Relaxed structures: PtGa2 on GaAs(001)

The contact is strained to fit the semiconductor's face, in one or more orientations, and the learned potential PET-MAD chose the terminations. DFT then relaxed each cell, with the semiconductor's middle held.

A periodic cell with two interfaces (As36Ga64Pt20), relaxed in r2SCAN:
120
Lattice="8.0194 0 0 0 8.0194 0 1.998 -2.0094 38.3536" pbc="T T T"
As 0 2.005 0
As 4.01 2.005 0
As 0 6.015 0
As 4.01 6.015 0
Ga 2.005 2.005 1.418
Ga 6.015 2.005 1.418
Ga 2.005 6.015 1.418
Ga 6.015 6.015 1.418
As 2.005 0 2.835
As 6.015 0 2.835
As 2.005 4.01 2.835
As 6.015 4.01 2.835
Ga 4.01 0 4.253
Ga 8.019 0 4.253
Ga 4.01 4.01 4.253
Ga 8.019 4.01 4.253
As 4.007 2.005 5.682
As 8.017 2.005 5.682
As 4.007 6.015 5.682
As 8.017 6.015 5.682
Ga 2.002 2.006 7.11
Ga 6.012 2.006 7.111
Ga 2.002 6.015 7.111
Ga 6.012 6.015 7.111
As 2 0.001 8.537
As 6.009 0.001 8.537
As 2 4.01 8.537
As 6.009 4.01 8.537
Ga 4.004 0.002 9.969
Ga 8.014 0.002 9.969
Ga 4.004 4.012 9.969
Ga 8.014 4.012 9.969
As 4 2.007 11.378
As 8.009 2.007 11.378
As 4 6.016 11.378
As 8.009 6.016 11.378
Pt 1.995 1.998 12.839
Pt 6.005 1.998 12.839
Pt 1.995 6.008 12.839
Pt 6.005 6.008 12.839
Ga 4 1.995 14.345
Ga 8.009 1.995 14.345
Ga 3.999 6.004 14.345
Ga 8.009 6.004 14.345
Ga 1.993 -0.007 14.387
Ga 6.003 -0.007 14.387
Ga 1.993 4.003 14.387
Ga 6.003 4.003 14.387
Pt 3.998 -0.011 15.968
Pt 8.008 -0.011 15.968
Pt 3.998 3.999 15.968
Pt 8.008 3.999 15.968
Ga 1.992 -0.009 17.552
Ga 6.002 -0.009 17.552
Ga 3.995 1.994 17.587
Ga 8.005 1.994 17.587
Ga 1.992 4 17.552
Ga 6.002 4 17.552
Ga 3.995 6.004 17.587
Ga 8.005 6.004 17.587
Pt 1.99 1.995 19.189
Pt 6 1.995 19.189
Pt 1.99 6.005 19.189
Pt 6 6.005 19.189
Ga 1.99 -0.009 20.791
Ga 5.999 -0.009 20.791
Ga 3.995 1.997 20.825
Ga 8.005 1.997 20.825
Ga 1.99 4 20.791
Ga 5.999 4.001 20.791
Ga 3.995 6.007 20.825
Ga 8.005 6.007 20.825
Pt 3.995 -0.007 22.405
Pt 8.005 -0.007 22.405
Pt 3.995 4.003 22.405
Pt 8.005 4.003 22.405
Ga 1.991 -0.006 24.024
Ga 6 -0.006 24.024
Ga 3.998 1.998 23.984
Ga 8.008 1.998 23.984
Ga 1.991 4.004 24.024
Ga 6 4.004 24.024
Ga 3.998 6.008 23.984
Ga 8.008 6.008 23.984
Pt 1.994 1.999 25.529
Pt 6.003 1.999 25.529
Pt 1.994 6.009 25.529
Pt 6.003 6.009 25.529
As 2 -0.006 26.989
As 6.01 -0.006 26.989
As 2 4.004 26.989
As 6.01 4.004 26.989
Ga 4.005 -0.004 28.395
Ga 8.015 -0.004 28.395
Ga 4.005 4.005 28.395
Ga 8.015 4.005 28.395
As 4.004 2 29.824
As 8.014 2 29.824
As 4.004 6.011 29.824
As 8.014 6.011 29.824
Ga 1.999 2.001 31.248
Ga 6.009 2.001 31.248
Ga 1.999 6.01 31.248
Ga 6.009 6.01 31.248
As 1.998 -0.004 32.674
As 6.008 -0.004 32.674
As 1.998 4.005 32.674
As 6.008 4.005 32.674
Ga 4.003 -0.004 34.101
Ga 8.013 -0.004 34.101
Ga 4.003 4.005 34.101
Ga 8.013 4.005 34.101
As 4.003 2 35.518
As 8.013 2 35.518
As 4.003 6.01 35.518
As 8.013 6.01 35.518
Ga 1.998 2 36.936
Ga 6.008 2 36.936
Ga 1.998 6.01 36.936
Ga 6.008 6.01 36.936

A periodic cell with two interfaces (As49Ga103Pt28), relaxed in r2SCAN:
180
Lattice="8.0194 0 0 0 12.0291 0 1.9968 -0.7789 37.9244" pbc="T T T"
As 0 2.005 0
As 4.01 2.005 0
As 0 6.015 0
As 4.01 6.015 0
As 0 10.024 0
As 4.01 10.024 0
Ga 2.005 2.005 1.418
Ga 6.015 2.005 1.418
Ga 2.005 6.015 1.418
Ga 6.015 6.015 1.418
Ga 2.005 10.024 1.418
Ga 6.015 10.024 1.418
As 2.005 0 2.835
As 6.015 0 2.835
As 2.005 4.01 2.835
As 6.015 4.01 2.835
As 2.005 8.019 2.835
As 6.015 8.019 2.835
Ga 4.01 0 4.253
Ga 8.019 0 4.253
Ga 4.01 4.01 4.253
Ga 8.019 4.01 4.253
Ga 4.01 8.019 4.253
Ga 8.019 8.019 4.253
As 4.008 2.006 5.681
As 8.018 2.006 5.681
As 4.009 5.98 5.666
As 8.017 5.98 5.666
As 4.009 10.059 5.666
As 8.018 10.059 5.666
Ga 2.003 2.007 7.122
Ga 6.013 2.006 7.12
Ga 2.003 5.905 7.083
Ga 6.013 5.912 7.086
Ga 2.003 10.133 7.084
Ga 6.013 10.132 7.086
As 2.002 8.018 8.29
As 6.012 8.023 8.303
As 2.002 0.065 8.614
As 6.012 0.064 8.615
As 2.002 3.949 8.619
As 6.012 3.95 8.612
Ga 4.001 8.021 9.635
Ga 8.023 8.021 9.635
Ga 4.006 0.252 10.12
Ga 8.016 0.252 10.12
Ga 4.011 3.771 10.119
Ga 8.012 3.771 10.119
As 4.008 6.101 11.088
As 8.013 6.101 11.088
As 3.995 9.945 11.082
As 8.026 9.945 11.082
Pt 3.996 2.018 12.01
Pt 8.023 2.018 12.01
Ga 6.01 9.624 12.425
Ga 2 0.558 12.543
Ga 6.009 0.559 12.5
Ga 6.009 3.457 12.542
Ga 2.001 6.424 12.455
Ga 6.01 6.437 12.465
Ga 2 9.631 12.467
Ga 2 3.463 12.568
Pt 1.999 8.012 14.389
Pt 6.008 8.056 14.39
Pt 6.009 11.133 14.548
Ga 4.015 0.684 14.576
Ga 8.002 0.684 14.576
Ga 4 3.348 14.565
Ga 8.017 3.348 14.565
Pt 1.999 4.928 14.621
Pt 6.009 4.909 14.604
Pt 1.999 11.157 14.62
Ga 4.016 6.443 14.751
Ga 8.001 6.443 14.751
Ga 3.99 9.622 14.766
Ga 8.027 9.622 14.766
Ga 6.008 0.443 16.746
Ga 1.998 0.414 16.842
Pt 3.99 2.038 16.809
Pt 8.025 2.038 16.809
Ga 6.008 3.61 16.826
Pt 3.985 7.995 16.802
Pt 8.032 7.995 16.802
Ga 6.008 9.641 16.822
Ga 1.998 3.625 16.852
Ga 1.999 6.341 16.922
Ga 6.008 6.355 16.906
Ga 1.999 9.694 16.909
Pt 6.008 11.06 18.897
Ga 3.985 0.614 18.956
Ga 8.03 0.614 18.957
Ga 4.009 3.37 19.001
Ga 8.006 3.37 19.001
Ga 4.014 6.613 18.973
Ga 8.001 6.613 18.973
Ga 3.998 9.441 18.973
Ga 8.017 9.441 18.973
Pt 1.998 4.982 19.134
Pt 6.008 4.982 19.099
Pt 1.998 11.052 19.096
Ga 6.007 0.485 20.951
Ga 6.007 9.588 20.986
Pt 3.994 8.017 21.127
Pt 8.021 8.017 21.127
Pt 3.962 1.974 21.176
Pt 8.052 1.974 21.177
Ga 6.007 3.532 21.192
Ga 1.998 6.45 21.226
Ga 6.007 6.459 21.184
Ga 1.997 9.618 21.208
Ga 1.997 0.33 21.268
Ga 1.997 3.589 21.258
Pt 6.007 11.116 23.006
Ga 4.047 9.517 23.174
Ga 7.966 9.517 23.173
Ga 3.941 0.515 23.26
Ga 8.072 0.515 23.261
Pt 6.006 4.981 23.285
Ga 3.993 3.382 23.386
Ga 8.021 3.382 23.386
Pt 1.997 5.032 23.357
Ga 4.005 6.664 23.35
Ga 8.008 6.663 23.351
Pt 1.997 10.938 23.674
Ga 6.006 6.816 25.151
Ga 1.997 6.958 25.192
Ga 1.997 3.258 25.336
Ga 6.006 3.327 25.322
Ga 6.007 0.072 25.421
Pt 4.054 1.735 25.449
Pt 7.959 1.736 25.45
Pt 4.072 8.39 25.377
Pt 7.941 8.39 25.377
Ga 1.996 0.299 25.839
Ga 1.997 9.701 26.048
As 6.007 9.758 26.416
As 1.997 5.162 26.844
As 6.007 5.161 26.91
Ga 3.917 1.242 27.848
Ga 8.096 1.242 27.848
Ga 3.903 9.23 27.837
Ga 8.11 9.231 27.837
Ga 3.979 5.209 28.226
Ga 8.035 5.209 28.226
As 3.993 11.252 29.285
As 8.02 11.252 29.286
As 3.997 7.321 29.431
As 8.017 7.321 29.431
As 3.989 3.129 29.481
As 8.025 3.129 29.481
Ga 6.007 11.236 30.748
Ga 1.997 7.283 30.849
Ga 6.007 7.28 30.84
Ga 1.997 11.254 30.762
Ga 1.997 3.189 30.9
Ga 6.007 3.173 30.876
As 1.997 5.248 32.244
As 6.007 5.235 32.231
As 1.997 9.281 32.247
As 6.007 9.274 32.244
As 1.997 1.18 32.264
As 6.007 1.171 32.253
Ga 4.002 1.226 33.672
Ga 8.011 1.226 33.672
Ga 4.002 5.236 33.672
Ga 8.011 5.236 33.672
Ga 4.002 9.245 33.672
Ga 8.011 9.245 33.672
As 4.002 3.231 35.089
As 8.011 3.231 35.089
As 4.002 7.241 35.089
As 8.011 7.241 35.089
As 4.002 11.25 35.089
As 8.011 11.25 35.089
Ga 1.997 3.231 36.507
Ga 6.007 3.231 36.507
Ga 1.997 7.241 36.507
Ga 6.007 7.241 36.507
Ga 1.997 11.25 36.507
Ga 6.007 11.25 36.507

A periodic cell with two interfaces (As48Ga104Pt28), relaxed in r2SCAN:
180
Lattice="4.0097 4.0097 0 -12.0291 12.0291 0 -0.7888 3.8892 38.2054" pbc="T T T"
As 0 2.005 0
As -4.01 6.015 0
As 0 6.015 0
As -8.019 10.024 0
As -4.01 10.024 0
As -8.019 14.034 0
Ga -2.005 6.015 1.418
Ga 2.005 6.015 1.418
Ga -6.015 10.024 1.418
Ga -2.005 10.024 1.418
Ga -10.024 14.034 1.418
Ga -6.015 14.034 1.418
As -2.005 4.01 2.835
As 2.005 4.01 2.835
As -6.015 8.019 2.835
As -2.005 8.019 2.835
As -10.024 12.029 2.835
As -6.015 12.029 2.835
Ga 0 4.01 4.253
Ga -4.01 8.019 4.253
Ga 0 8.019 4.253
Ga -8.019 12.029 4.253
Ga -4.01 12.029 4.253
Ga -8.019 16.039 4.253
As -0.003 6.006 5.646
As -0.008 1.999 5.672
As -4.04 6.012 5.664
As -8.016 10.025 5.691
As -4.001 10.037 5.689
As -7.994 14.022 5.683
Ga -2.02 5.952 7.021
Ga 1.982 5.992 7.08
Ga -2.008 10.028 7.134
Ga -6.005 10.095 7.104
Ga -10.014 14.024 7.07
Ga -5.999 13.999 7.138
As -1.983 7.923 8.443
As -2.055 3.995 8.481
As 1.963 3.991 8.48
As -5.985 8.101 8.517
As -9.997 12.019 8.501
As -5.991 12.023 8.658
Ga -8.03 16.054 9.842
Ga -0.068 3.94 9.893
Ga -0.027 7.915 9.927
Ga -3.951 7.988 9.88
Ga -8.071 12.062 10.041
Ga -3.906 12.106 10.043
As -4.621 5.961 11.238
As -0.01 1.966 11.342
As 0.051 5.9 11.33
As -3.171 9.957 11.281
As -8.213 14.151 11.37
As -8.13 10.081 11.615
Ga 1.959 5.159 12.805
Ga -6.328 13.964 12.909
Pt -10.139 14.574 12.944
Pt -3.917 8.755 13.392
Ga -6.401 9.049 13.419
Pt -1.113 5.68 13.495
Ga -4.394 11.232 13.504
Pt -6.84 11.539 13.549
Ga -0.436 3.296 13.571
Ga -3.569 6.182 13.558
Ga -9.17 12.418 13.599
Ga -1.552 8.085 13.674
Ga -8.983 15.55 14.939
Pt 2.352 5.998 15.337
Ga -11.114 13.652 15.266
Pt -6.48 15.152 15.257
Ga -4.894 7.65 15.505
Ga -2.02 4.596 15.591
Ga -2.977 9.701 15.649
Pt -3.406 12.205 15.606
Ga -5.963 12.687 15.594
Ga -0.1 6.564 15.651
Pt -0.487 9.106 15.658
Ga -7.97 10.672 15.67
Pt -9.991 14.77 17.231
Ga -0.504 3.053 17.397
Ga -9.563 12.257 17.417
Ga -7.496 14.316 17.477
Ga 1.433 5.166 17.551
Pt -4.077 8.704 17.67
Pt -1.086 5.501 17.84
Ga -3.57 6.191 17.753
Ga -1.537 8.078 17.761
Ga -6.545 9.283 17.762
Ga -4.517 11.265 17.755
Pt -7.062 11.817 17.764
Ga -8.971 15.791 19.41
Ga -11.014 13.831 19.5
Pt 2.466 6.256 19.622
Pt -6.455 15.347 19.628
Ga -3.048 9.777 19.74
Ga -5.977 12.821 19.834
Ga -0.068 6.673 19.878
Ga -4.99 7.701 19.855
Pt -0.576 9.173 19.877
Ga -7.955 10.809 19.918
Pt -3.49 12.291 19.888
Ga -2.08 4.702 20.018
Pt -9.919 14.841 21.564
Ga -0.409 3.203 21.743
Ga -9.428 12.322 21.777
Ga -7.434 14.37 21.824
Ga 1.545 5.278 21.865
Ga -3.469 6.287 21.903
Pt -3.909 8.788 21.9
Ga -6.402 9.344 21.915
Ga -1.39 8.179 22.091
Ga -4.424 11.331 22.063
Pt -6.929 11.867 22.069
Pt -0.981 5.662 22.16
Ga -10.916 13.841 23.756
Pt 2.647 6.312 23.924
Ga -2.778 9.884 23.904
Ga -8.927 15.788 23.873
Pt -6.381 15.351 23.954
Pt -0.302 9.325 24.087
Pt -3.263 12.368 24.12
Ga 0.104 6.79 24.226
Ga -4.763 7.859 24.178
Ga -7.852 10.86 24.202
Ga -5.824 12.833 24.159
Ga -1.823 4.785 24.404
Pt -9.987 14.689 25.95
Ga 1.741 5.213 26.033
Ga -3.374 6.477 26.142
Pt -3.632 9.065 26.143
Ga -6.178 9.407 26.137
Ga -9.348 12.256 26.092
Ga -7.449 14.383 26.058
Ga -0.502 3.227 26.284
Ga -4.309 11.512 26.264
Ga -1.098 8.406 26.375
Pt -6.829 11.892 26.391
Pt -0.792 5.844 26.495
Ga -6.074 13.885 28.24
Ga -10.81 14.04 28.207
Ga 0.889 5.965 28.35
Ga -2.751 9.816 28.31
Ga -7.577 9.984 28.266
Ga -2.451 5.83 28.395
As -2.757 11.927 29.597
As -6.816 15.959 29.565
As -6.805 11.93 29.655
As -10.826 15.97 29.738
As -2.749 7.853 29.789
As 1.23 7.89 29.791
Ga -4.808 7.909 31.118
Ga -4.773 11.864 31.07
Ga -8.834 11.984 31.068
Ga -8.777 15.927 31.086
Ga -0.764 3.863 31.18
Ga -0.774 7.917 31.204
As -4.797 9.902 32.541
As -8.808 13.941 32.535
As -4.799 13.925 32.478
As -0.786 5.885 32.565
As -0.791 9.931 32.562
As -8.799 17.897 32.555
Ga -2.794 5.894 33.953
Ga 1.216 5.894 33.953
Ga -6.803 9.904 33.953
Ga -2.794 9.904 33.953
Ga -10.813 13.914 33.953
Ga -6.803 13.914 33.953
As -2.794 7.899 35.37
As 1.216 7.899 35.37
As -6.803 11.909 35.37
As -2.794 11.909 35.37
As -10.813 15.918 35.37
As -6.803 15.918 35.37
Ga -0.789 3.889 36.788
Ga -4.798 7.899 36.788
Ga -0.789 7.899 36.788
Ga -8.808 11.909 36.788
Ga -4.798 11.909 36.788
Ga -8.808 15.918 36.788
